Relaxed surfaces of Pb5V3O12F (P63/m)

Miller indices refer to the conventional cell with roughly a = 10.1 Å, c = 7.4 Å. A slab's termination, or an adsorbate's site, needn't be the most stable one. Unless it was free, the lattice is the bulk crystal's, which may come from another functional.

A (0001) slab with NH3 added as an adsorbate (F2H3NO24Pb10V6), relaxed in RPBE with the first 22 atoms held:
46
Lattice="10.6245 0 0 -5.3122 9.2011 0 0 0 22.2949" pbc="T T F"
Pb 5.312 3.067 6.365
O 7.453 0.616 6.66
O 2.12 2.439 6.66
O 6.364 6.146 6.66
O 4.939 1.243 7.806
O 7.079 3.655 7.806
O 3.92 4.303 7.806
V 6.435 0.215 7.961
V 2.281 3.521 7.961
V 7.221 5.465 7.961
Pb 2.538 0.404 8.132
Pb 9.006 1.996 8.132
O 1.049 4.645 8.126
O -1.814 5.97 8.126
Pb 4.393 6.801 8.132
O 0.765 7.787 8.126
F 0 0 8.268
O 7.365 0.742 9.372
O 2.273 2.452 9.372
O 6.3 6.007 9.372
Pb 0 6.134 9.815
Pb 5.312 3.067 9.98
O 2.934 6.684 10.326
O -0.814 3.206 10.42
O -2.087 8.332 10.406
F 0.14 0.006 11.543
O 4.471 1.369 11.63
Pb 1.062 2.381 11.63
O 7.224 3.178 11.589
O 4.289 4.586 11.61
Pb -3.759 7.166 11.646
V -1.816 3.701 11.802
V 3.04 5.709 11.764
V -1.163 8.928 11.804
Pb 2.74 8.875 11.783
O 1.431 4.902 12.04
O -1.722 5.499 12.002
O 0.361 7.953 11.993
O 3.265 6.846 13.029
O -1.034 3.007 13.14
O -2.156 8.547 13.122
Pb 0.01 6.117 13.425
H 6.521 1.438 14.028
N 7.429 0.979 14.127
H 8.138 1.721 14.167
H 7.438 0.48 15.017
